Relaxed structures from a DFT study of Ru(C2H4)Cp(CO)2 adsorbed on Ru(10-11)

They can include metastable forms and reference structures, such as a clean host or a free molecule. Learned potentials proposed many of the starting structures, and made any amorphous part.

A slab (C9H9O2Ru97), relaxed in rev-vdW-DF2 with the first 48 atoms held:
117
Lattice="12.7002 0 0 -2.2867 12.4927 0 0 0 25" pbc="T T F"
Ru -0.196 1.928 6
Ru 6.154 1.928 6
Ru 1.54 4.01 6
Ru 7.89 4.01 6
Ru 3.275 6.092 6
Ru 9.625 6.092 6
Ru -1.339 8.174 6
Ru 5.011 8.174 6
Ru 0.396 10.256 6
Ru 6.746 10.256 6
Ru 2.132 12.338 6
Ru 8.482 12.338 6
Ru 2.401 1.528 6.343
Ru 8.751 1.528 6.343
Ru 4.136 3.61 6.343
Ru 10.486 3.61 6.343
Ru -0.478 5.692 6.343
Ru 5.872 5.692 6.343
Ru 1.257 7.774 6.343
Ru 7.607 7.774 6.343
Ru 2.993 9.856 6.343
Ru 9.343 9.856 6.343
Ru -1.622 11.938 6.343
Ru 4.728 11.938 6.343
Ru 4.419 1.61 8.058
Ru 10.769 1.61 8.058
Ru -0.196 3.692 8.058
Ru 6.154 3.692 8.058
Ru 1.54 5.774 8.058
Ru 7.89 5.774 8.058
Ru 3.275 7.856 8.058
Ru 9.625 7.856 8.058
Ru -1.339 9.939 8.058
Ru 5.011 9.939 8.058
Ru 0.396 12.021 8.058
Ru 6.746 12.021 8.058
Ru 0.665 1.21 8.401
Ru 7.015 1.21 8.401
Ru 2.401 3.292 8.401
Ru 8.751 3.292 8.401
Ru 4.136 5.374 8.401
Ru 10.486 5.374 8.401
Ru -0.478 7.456 8.401
Ru 5.872 7.456 8.401
Ru 1.257 9.539 8.401
Ru 7.607 9.539 8.401
Ru 2.993 11.621 8.401
Ru 9.343 11.621 8.401
Ru 9.016 1.282 10.143
Ru 4.407 3.39 10.146
Ru -0.191 5.464 10.125
Ru 6.145 5.471 10.147
Ru 7.871 7.546 10.128
Ru 3.263 9.627 10.146
Ru -1.347 11.71 10.146
Ru 2.674 1.301 10.151
Ru 10.762 3.391 10.16
Ru 1.535 7.547 10.152
Ru 9.614 9.632 10.17
Ru 4.996 11.708 10.151
Ru 5.263 0.909 10.481
Ru 11.616 0.905 10.484
Ru 0.64 2.979 10.485
Ru 6.997 2.973 10.46
Ru 2.393 5.055 10.478
Ru 8.739 5.092 10.467
Ru 4.14 7.138 10.485
Ru 10.466 7.141 10.502
Ru -0.497 9.226 10.485
Ru 5.892 9.22 10.493
Ru 1.247 11.303 10.479
Ru 7.609 11.302 10.507
Ru 7.302 0.944 12.132
Ru 0.989 0.958 12.14
Ru 2.696 3.037 12.142
Ru 9.026 3.041 12.137
Ru 4.407 5.128 12.14
Ru -0.16 7.192 12.132
Ru 1.554 9.28 12.145
Ru 3.279 11.369 12.143
Ru 9.666 11.405 12.14
Ru 10.823 5.146 12.161
Ru 6.137 7.19 12.153
Ru 7.912 9.316 12.191
Ru 3.54 0.58 12.424
Ru 5.255 2.642 12.414
Ru 0.684 4.755 12.417
Ru 2.395 6.83 12.43
Ru 4.126 8.915 12.418
Ru -0.46 11.018 12.414
Ru 5.83 10.995 12.411
Ru 9.886 0.54 12.461
Ru 11.686 2.645 12.46
Ru 8.812 6.783 12.492
Ru 10.55 8.931 12.53
Ru 6.982 4.696 12.594
C 9.817 2.872 13.943
Ru 9.303 4.705 14.258
C 8.148 9.417 14.345
O 10.458 1.867 14.37
C 6.593 4.608 14.428
C 7.754 8.024 14.368
C 9.614 9.461 14.521
C 8.942 7.19 14.556
H 6.747 7.691 14.637
C 10.093 8.115 14.617
H 7.5 10.205 14.736
H 10.126 10.325 14.946
H 11.06 7.835 15.03
H 11.88 4.167 15.206
H 8.834 6.348 15.309
C 11.089 4.851 15.524
O 6.277 4.596 15.556
H 11.418 5.888 15.619
C 10 4.365 16.286
H 9.941 3.308 16.548
H 9.466 5.029 16.973

A slab (C9H9O2Ru97), relaxed in rev-vdW-DF2 with the first 48 atoms held:
117
Lattice="12.7002 0 0 -2.2867 12.4927 0 0 0 25" pbc="T T F"
Ru -0.196 1.928 6
Ru 6.154 1.928 6
Ru 1.54 4.01 6
Ru 7.89 4.01 6
Ru 3.275 6.092 6
Ru 9.625 6.092 6
Ru -1.339 8.174 6
Ru 5.011 8.174 6
Ru 0.396 10.256 6
Ru 6.746 10.256 6
Ru 2.132 12.338 6
Ru 8.482 12.338 6
Ru 2.401 1.528 6.343
Ru 8.751 1.528 6.343
Ru 4.136 3.61 6.343
Ru 10.486 3.61 6.343
Ru -0.478 5.692 6.343
Ru 5.872 5.692 6.343
Ru 1.257 7.774 6.343
Ru 7.607 7.774 6.343
Ru 2.993 9.856 6.343
Ru 9.343 9.856 6.343
Ru -1.622 11.938 6.343
Ru 4.728 11.938 6.343
Ru 4.419 1.61 8.058
Ru 10.769 1.61 8.058
Ru -0.196 3.692 8.058
Ru 6.154 3.692 8.058
Ru 1.54 5.774 8.058
Ru 7.89 5.774 8.058
Ru 3.275 7.856 8.058
Ru 9.625 7.856 8.058
Ru -1.339 9.939 8.058
Ru 5.011 9.939 8.058
Ru 0.396 12.021 8.058
Ru 6.746 12.021 8.058
Ru 0.665 1.21 8.401
Ru 7.015 1.21 8.401
Ru 2.401 3.292 8.401
Ru 8.751 3.292 8.401
Ru 4.136 5.374 8.401
Ru 10.486 5.374 8.401
Ru -0.478 7.456 8.401
Ru 5.872 7.456 8.401
Ru 1.257 9.539 8.401
Ru 7.607 9.539 8.401
Ru 2.993 11.621 8.401
Ru 9.343 11.621 8.401
Ru 4.412 3.383 10.131
Ru 10.781 3.376 10.11
Ru -0.196 5.465 10.147
Ru 1.527 7.544 10.149
Ru -1.35 11.7 10.15
Ru 2.672 1.301 10.159
Ru 9.04 1.319 10.166
Ru 6.147 5.47 10.154
Ru 7.884 7.543 10.151
Ru 3.271 9.624 10.158
Ru 9.612 9.626 10.151
Ru 5 11.685 10.16
Ru 11.635 0.901 10.447
Ru 5.256 0.912 10.483
Ru 0.688 2.973 10.495
Ru 7.006 3.005 10.474
Ru 2.407 5.035 10.492
Ru 8.759 5.049 10.475
Ru 4.133 7.132 10.494
Ru 10.479 7.145 10.481
Ru -0.483 9.224 10.481
Ru 5.864 9.209 10.454
Ru 1.244 11.318 10.478
Ru 7.593 11.318 10.485
Ru 0.916 0.935 12.132
Ru 7.318 0.982 12.104
Ru 4.447 5.149 12.149
Ru 10.785 5.124 12.127
Ru -0.18 7.211 12.149
Ru 6.173 7.239 12.141
Ru 1.563 9.284 12.14
Ru 7.894 9.295 12.138
Ru 3.279 11.342 12.139
Ru 9.633 11.362 12.136
Ru 2.663 3.015 12.197
Ru 9.051 3.057 12.213
Ru 11.607 2.665 12.401
Ru 0.636 4.756 12.412
Ru 2.392 6.821 12.418
Ru 8.754 6.847 12.422
Ru 4.131 8.91 12.433
Ru 10.471 8.904 12.421
Ru -0.513 10.945 12.417
Ru 3.527 0.485 12.514
Ru 9.922 0.57 12.475
Ru 5.309 2.62 12.522
Ru 7.082 4.773 12.509
Ru 5.852 10.986 12.521
C 8.247 0.169 13.732
C 2.689 2.658 14.338
Ru 7.439 2.759 14.276
C 4.014 3.259 14.418
C 2.873 1.197 14.508
C 6.812 4.667 14.492
C 4.279 0.925 14.607
C 5.009 2.21 14.602
H 4.172 4.292 14.736
H 1.819 3.167 14.761
H 2.096 0.557 14.928
O 8.047 0.662 14.863
H 4.714 0.016 15.024
H 10.078 2.566 15.123
H 9.611 4.349 15.102
C 9.308 3.32 15.315
H 5.815 2.36 15.387
O 6.441 5.335 15.405
C 8.292 3.057 16.259
H 8.272 2.096 16.777
H 7.802 3.886 16.773

A slab (C9H9O2Ru97), relaxed in rev-vdW-DF2 with the first 48 atoms held:
117
Lattice="12.7002 0 0 -2.2867 12.4927 0 0 0 25" pbc="T T F"
Ru -0.196 1.928 6
Ru 6.154 1.928 6
Ru 1.54 4.01 6
Ru 7.89 4.01 6
Ru 3.275 6.092 6
Ru 9.625 6.092 6
Ru -1.339 8.174 6
Ru 5.011 8.174 6
Ru 0.396 10.256 6
Ru 6.746 10.256 6
Ru 2.132 12.338 6
Ru 8.482 12.338 6
Ru 2.401 1.528 6.343
Ru 8.751 1.528 6.343
Ru 4.136 3.61 6.343
Ru 10.486 3.61 6.343
Ru -0.478 5.692 6.343
Ru 5.872 5.692 6.343
Ru 1.257 7.774 6.343
Ru 7.607 7.774 6.343
Ru 2.993 9.856 6.343
Ru 9.343 9.856 6.343
Ru -1.622 11.938 6.343
Ru 4.728 11.938 6.343
Ru 4.419 1.61 8.058
Ru 10.769 1.61 8.058
Ru -0.196 3.692 8.058
Ru 6.154 3.692 8.058
Ru 1.54 5.774 8.058
Ru 7.89 5.774 8.058
Ru 3.275 7.856 8.058
Ru 9.625 7.856 8.058
Ru -1.339 9.939 8.058
Ru 5.011 9.939 8.058
Ru 0.396 12.021 8.058
Ru 6.746 12.021 8.058
Ru 0.665 1.21 8.401
Ru 7.015 1.21 8.401
Ru 2.401 3.292 8.401
Ru 8.751 3.292 8.401
Ru 4.136 5.374 8.401
Ru 10.486 5.374 8.401
Ru -0.478 7.456 8.401
Ru 5.872 7.456 8.401
Ru 1.257 9.539 8.401
Ru 7.607 9.539 8.401
Ru 2.993 11.621 8.401
Ru 9.343 11.621 8.401
Ru 7.881 7.546 10.148
Ru 3.265 9.628 10.145
Ru 9.619 9.632 10.14
Ru 5.002 11.691 10.142
Ru 2.675 1.304 10.153
Ru 9.031 1.282 10.154
Ru 4.414 3.385 10.151
Ru 10.74 3.374 10.165
Ru -0.182 5.468 10.159
Ru 6.136 5.465 10.152
Ru 1.534 7.538 10.152
Ru -1.336 11.712 10.157
Ru 11.612 0.893 10.435
Ru 5.301 0.905 10.501
Ru 0.638 2.98 10.495
Ru 7.04 2.951 10.49
Ru 2.407 5.063 10.453
Ru 8.725 5.065 10.477
Ru 4.135 7.145 10.484
Ru 10.475 7.158 10.469
Ru -0.479 9.234 10.475
Ru 5.876 9.233 10.492
Ru 1.254 11.312 10.482
Ru 7.583 11.298 10.464
Ru 0.976 0.949 12.135
Ru 2.69 3.053 12.141
Ru 4.396 5.133 12.142
Ru 10.769 5.151 12.119
Ru -0.168 7.232 12.14
Ru 6.174 7.242 12.149
Ru 1.567 9.283 12.137
Ru 7.931 9.291 12.127
Ru 3.262 11.343 12.136
Ru 9.651 11.37 12.127
Ru 7.29 0.939 12.225
Ru 8.992 3.044 12.242
Ru 3.54 0.584 12.423
Ru 5.24 2.678 12.419
Ru 2.383 6.821 12.431
Ru 4.124 8.897 12.42
Ru 10.493 8.929 12.404
Ru 5.866 10.945 12.427
Ru -0.474 10.993 12.432
Ru 9.971 0.564 12.499
Ru 11.662 2.64 12.456
Ru 6.989 4.743 12.496
Ru 0.659 4.766 12.515
Ru 8.813 6.88 12.5
C 11.722 4.324 13.721
Ru 9.055 4.902 14.233
C 7.439 1.754 14.274
C 8.738 2.487 14.335
C 7.69 0.336 14.378
C 7.069 5.4 14.387
C 9.146 0.136 14.529
C 9.779 1.429 14.51
H 6.521 2.219 14.652
O 11.188 4.394 14.849
H 4.67 12.133 14.79
H 10.731 1.64 15.001
H 7.286 11.745 15.004
H 10.486 7.088 15.147
H 8.743 3.255 15.197
H 8.705 7.575 15.163
O 6.37 5.817 15.257
C 9.448 6.781 15.302
C 9.16 5.736 16.224
H 9.989 5.256 16.748
H 8.198 5.72 16.738

A slab (C9H9O2Ru97), relaxed in rev-vdW-DF2 with the first 48 atoms held:
117
Lattice="12.7002 0 0 -2.2867 12.4927 0 0 0 25" pbc="T T F"
Ru -0.196 1.928 6
Ru 6.154 1.928 6
Ru 1.54 4.01 6
Ru 7.89 4.01 6
Ru 3.275 6.092 6
Ru 9.625 6.092 6
Ru -1.339 8.174 6
Ru 5.011 8.174 6
Ru 0.396 10.256 6
Ru 6.746 10.256 6
Ru 2.132 12.338 6
Ru 8.482 12.338 6
Ru 2.401 1.528 6.343
Ru 8.751 1.528 6.343
Ru 4.136 3.61 6.343
Ru 10.486 3.61 6.343
Ru -0.478 5.692 6.343
Ru 5.872 5.692 6.343
Ru 1.257 7.774 6.343
Ru 7.607 7.774 6.343
Ru 2.993 9.856 6.343
Ru 9.343 9.856 6.343
Ru -1.622 11.938 6.343
Ru 4.728 11.938 6.343
Ru 4.419 1.61 8.058
Ru 10.769 1.61 8.058
Ru -0.196 3.692 8.058
Ru 6.154 3.692 8.058
Ru 1.54 5.774 8.058
Ru 7.89 5.774 8.058
Ru 3.275 7.856 8.058
Ru 9.625 7.856 8.058
Ru -1.339 9.939 8.058
Ru 5.011 9.939 8.058
Ru 0.396 12.021 8.058
Ru 6.746 12.021 8.058
Ru 0.665 1.21 8.401
Ru 7.015 1.21 8.401
Ru 2.401 3.292 8.401
Ru 8.751 3.292 8.401
Ru 4.136 5.374 8.401
Ru 10.486 5.374 8.401
Ru -0.478 7.456 8.401
Ru 5.872 7.456 8.401
Ru 1.257 9.539 8.401
Ru 7.607 9.539 8.401
Ru 2.993 11.621 8.401
Ru 9.343 11.621 8.401
Ru 9.025 1.296 10.117
Ru 10.757 3.361 10.126
Ru -0.198 5.457 10.122
Ru 6.137 5.468 10.136
Ru 1.529 7.543 10.149
Ru 7.883 7.543 10.139
Ru 4.997 11.719 10.134
Ru 2.678 1.304 10.151
Ru 4.417 3.381 10.152
Ru 3.259 9.634 10.157
Ru 9.621 9.628 10.19
Ru -1.349 11.702 10.158
Ru 5.277 0.898 10.478
Ru 11.617 0.897 10.476
Ru 0.654 2.99 10.472
Ru 7.023 2.989 10.494
Ru 2.384 5.069 10.473
Ru 8.75 5.057 10.455
Ru 4.117 7.147 10.483
Ru 10.474 7.164 10.484
Ru -0.502 9.212 10.505
Ru 5.864 9.235 10.486
Ru 1.243 11.306 10.487
Ru 7.603 11.307 10.478
Ru 0.973 0.986 12.129
Ru 7.307 0.971 12.144
Ru 2.712 3.047 12.14
Ru 4.439 5.118 12.143
Ru 10.805 5.103 12.133
Ru 6.155 7.182 12.127
Ru 1.58 9.288 12.141
Ru 9.067 3.089 12.219
Ru -0.177 7.23 12.226
Ru 7.873 9.273 12.177
Ru 3.294 11.376 12.151
Ru 9.669 11.398 12.182
Ru 3.54 0.592 12.422
Ru 9.877 0.644 12.439
Ru 5.269 2.656 12.427
Ru 11.655 2.658 12.413
Ru 0.684 4.735 12.43
Ru 2.416 6.822 12.428
Ru 4.123 8.902 12.425
Ru -0.426 11.037 12.425
Ru 5.821 11.009 12.449
Ru 6.98 4.719 12.477
Ru 8.741 6.775 12.453
Ru 10.496 8.885 12.611
C 8.904 4.882 13.432
C 7.414 10.524 14.056
C 8.393 11.647 14.053
Ru 10.759 6.604 14.195
C -0.523 7.966 14.154
C 8.153 9.295 14.326
C 9.717 11.078 14.32
H 10.412 0.134 14.521
C 9.587 9.614 14.492
H 6.405 10.658 14.524
O 9.182 5.143 14.654
H 7.695 8.438 14.824
H 10.499 11.643 14.833
O 0.103 8.664 14.909
H 11.752 4.283 15.316
H 0.448 5.5 15.258
H 10.141 9.141 15.313
C -0.612 5.313 15.458
C 11.349 6.198 16.256
H 10.437 5.85 16.749
H -0.868 7.079 16.683
